Relaxed structures from a DFT study of a free-standing (001) film of 4 cation layers cut from tetragonal (P42/nmc) HfO2; indexed on a 3.6 × 3.6 × 5.2 Å cell, with 2 H2O taken up on each face per 25 Å² cell

They can include metastable forms, forms that only their symmetry keeps from distorting, and reference structures, such as a clean host or a free molecule. Many lattices were held, and may come from another functional. Learned potentials proposed many of the starting structures, and made any amorphous part.

A film (8 H, 8 Hf and 20 O atoms), relaxed in r2SCAN+rVV10:
36
Lattice="5.0421 0 0 0 5.0421 0 0 0 25.7" pbc="T T F"
H 1.19 3.75 7.011
H 3.711 3.831 7.011
H 0.088 0.274 7.709
H 2.609 2.264 7.708
O 1.572 3.454 7.841
O 4.093 4.126 7.841
O 0.799 0.92 7.941
O 3.32 1.618 7.94
Hf 2.437 0.043 9.059
Hf 4.958 2.495 9.059
O 3.904 1.154 10.315
O 1.383 1.384 10.316
O 3.521 3.686 10.269
O 1 3.895 10.268
Hf 4.998 0.007 11.591
Hf 2.477 2.532 11.591
O 1.006 1.269 12.85
O 3.527 1.269 12.849
O 1.42 3.791 12.85
O 3.941 3.79 12.85
Hf 2.477 0.007 14.109
Hf 4.997 2.532 14.109
O 1.382 1.154 15.384
O 3.903 1.384 15.384
O 0.999 3.685 15.431
O 3.52 3.895 15.431
Hf 4.956 0.043 16.641
Hf 2.435 2.495 16.641
O 3.319 0.92 17.759
O 0.798 1.618 17.759
O 4.092 3.454 17.859
O 1.571 4.126 17.859
H 2.608 0.274 17.99
H 0.087 2.264 17.991
H 3.711 3.75 18.689
H 1.19 3.831 18.689

A film (8 H, 8 Hf and 20 O atoms), relaxed in r2SCAN+rVV10:
36
Lattice="5.0421 0 0 0 5.0421 0 0 0 27.1" pbc="T T F"
H 2.875 4.195 7.016
O 2.45 4.057 7.866
H 3.741 2.1 8.184
H 0.761 4.051 8.227
H 1.406 0.88 8.356
O 4.346 1.44 8.551
O 0.002 3.935 8.854
O 1.78 1.127 9.21
Hf 3.363 4.846 9.604
Hf 0.442 2.36 10.177
O 2.114 3.529 10.518
O 3.945 1.206 11.124
O 4.449 3.788 11.384
O 1.281 1.539 11.916
Hf 2.878 2.742 12.338
Hf 0.019 0.213 12.778
O 1.642 4.079 13.18
O 3.513 1.299 13.751
O 4.001 3.768 14.02
O 0.815 0.968 14.607
Hf 2.449 4.853 14.996
Hf 4.63 2.328 15.429
O 1.232 3.48 15.83
O 3.081 1.263 16.377
O 3.582 3.844 16.67
O 0.343 1.611 17.308
Hf 2.008 2.744 17.66
Hf 4.24 0.156 18.089
O 0.867 4.164 18.507
H 1.813 0.323 18.781
O 2.469 1.081 18.934
O 3.371 3.541 19.247
H 4.389 2.188 19.887
O 4.811 1.302 20.025
H 2.829 3.812 19.995
H 0.727 1.442 20.084

A film (8 H, 8 Hf and 20 O atoms), relaxed in r2SCAN+rVV10:
36
Lattice="5.0421 0 0 0 5.0421 0 0 0 26.6" pbc="T T F"
H 3.77 1.331 6.987
O 2.863 1.181 7.276
H 0.983 3.7 7.327
H 2.447 2.072 7.466
O 1.534 3.384 8.051
O 4.09 3.995 8.312
H 0.054 0.194 8.457
O 0.692 0.945 8.616
Hf 2.585 4.961 9.183
Hf 0.026 2.71 9.545
O 3.261 1.666 9.981
O 1.311 4.052 10.575
O 3.816 3.994 10.848
O 0.752 1.667 11.295
Hf 2.558 2.634 11.824
Hf 0.062 5.001 12.164
O 3.289 0.956 12.678
O 1.325 3.636 13.181
O 3.846 3.636 13.42
O 0.769 0.956 13.922
Hf 2.584 5.001 14.437
Hf 0.038 2.635 14.777
O 3.274 1.667 15.306
O 1.297 3.995 15.752
O 3.834 4.053 16.025
O 0.742 1.666 16.619
Hf 2.55 2.71 17.055
Hf 0.067 4.961 17.417
O 3.217 0.946 17.985
H 2.579 0.195 18.143
O 1.572 3.996 18.288
O 4.058 3.384 18.549
H 4.973 2.073 19.135
O 0.348 1.182 19.325
H 3.507 3.701 19.273
H 1.255 1.332 19.613

A film (8 H, 8 Hf and 20 O atoms), relaxed in r2SCAN+rVV10:
36
Lattice="5.0421 0 0 0 5.0421 0 0 0 27.5" pbc="T T F"
H 1.942 4.426 7.016
O 2.328 4.05 7.808
H 0.396 0.904 8.047
H 2.986 2.327 8.207
H 4.236 4.017 8.255
O 1.065 1.292 8.619
O 3.576 1.681 8.645
O 4.423 4.176 9.195
Hf 2.452 0.05 9.598
Hf 4.98 2.342 10.08
O 1.794 3.364 10.489
O 3.72 0.937 11.103
O 1.205 1.018 11.222
O 4.3 3.346 11.772
Hf 2.463 2.376 12.269
Hf 4.981 0.034 12.629
O 1.774 4.087 13.127
O 3.721 1.411 13.684
O 1.2 1.411 13.818
O 4.295 4.087 14.375
Hf 2.46 0.034 14.873
Hf 4.985 2.376 15.233
O 1.779 3.346 15.731
O 3.727 1.018 16.28
O 1.2 0.937 16.399
O 4.316 3.364 17.013
Hf 2.46 2.342 17.422
Hf 4.974 0.05 17.905
O 1.904 4.177 18.307
O 3.588 1.292 18.884
O 1.056 1.682 18.856
H 1.717 4.019 19.248
H 0.467 2.328 19.295
H 2.917 0.905 19.455
O 4.856 4.051 19.695
H 4.456 4.417 20.484

A film (8 H, 8 Hf and 20 O atoms), relaxed in r2SCAN+rVV10:
36
Lattice="5.0421 0 0 0 5.0421 0 0 0 27.7" pbc="T T F"
H 2.122 0.857 6.984
O 2.554 0.985 7.831
H 4.251 0.981 8.191
H 1.265 2.943 8.151
H 3.583 4.142 8.299
O 0.656 3.602 8.514
O 5.006 1.104 8.82
O 3.217 3.901 9.157
Hf 1.646 0.195 9.569
Hf 4.562 2.685 10.14
O 2.9 1.5 10.496
O 1.056 3.836 11.09
O 0.56 1.259 11.348
O 3.705 3.531 11.853
Hf 2.129 2.304 12.304
Hf 4.982 4.829 12.741
O 3.388 0.999 13.174
O 1.486 3.749 13.724
O 1.015 1.272 13.977
O 4.155 4.023 14.526
Hf 2.561 0.192 14.959
Hf 0.372 2.717 15.397
O 3.838 1.49 15.848
O 1.941 3.762 16.352
O 1.445 1.185 16.61
O 4.643 3.522 17.205
Hf 2.981 2.337 17.561
Hf 0.855 4.827 18.131
O 4.326 1.12 18.543
O 2.537 3.918 18.88
O 1.844 1.42 19.187
H 3.96 0.88 19.402
H 1.236 2.079 19.549
H 3.292 4.041 19.509
O 4.989 4.036 19.869
H 0.379 4.164 20.716
